Relaxed surfaces of MoTe2 (P-62c)

Miller indices refer to the conventional cell with roughly a = 9.3 Å, c = 15.0 Å. A slab's termination, or an adsorbate's site, needn't be the most stable one. Unless it was free, the lattice is the bulk crystal's, which may come from another functional.

A (0001) slab (14 Mo and 28 Te atoms), relaxed in r2SCAN+rVV10:
42
Lattice="9.3668 0 0 -4.6834 8.1119 0 0 0 25.6327" pbc="T T F"
Te 2.01 0.391 7.293
Te 8.024 1.545 7.293
Te 4.683 2.704 7.288
Te 1.334 3.866 7.292
Te -2.003 5.024 7.292
Te 4.017 6.176 7.293
Te 0.669 7.334 7.292
Mo 0 0 9.081
Mo 6.011 1.154 9.084
Mo 2.678 2.329 9.084
Mo -0.672 3.478 9.088
Mo 5.362 4.628 9.084
Mo 2.007 5.791 9.088
Mo -1.336 6.955 9.088
Te 2.007 0.401 10.872
Te 8.016 1.538 10.872
Te 4.683 2.704 10.887
Te 1.333 3.864 10.887
Te -2.004 5.025 10.887
Te 4.027 6.173 10.872
Te 0.671 7.335 10.887
Te 5.354 0.777 14.746
Te 2.679 3.087 14.746
Te 6.017 4.248 14.746
Te 0 5.408 14.746
Te -0.656 1.939 14.761
Te 3.332 6.574 14.761
Te -2.676 7.711 14.761
Mo 3.348 1.157 16.544
Mo 6.691 2.321 16.544
Mo 0.678 3.483 16.549
Mo 4.012 4.634 16.544
Mo -2.006 5.783 16.549
Mo 1.328 6.957 16.549
Mo 0 0 16.551
Te 5.352 0.777 18.341
Te -0.667 1.936 18.34
Te 2.681 3.088 18.341
Te 6.018 4.246 18.341
Te 0 5.408 18.345
Te 3.34 6.567 18.34
Te -2.674 7.721 18.34
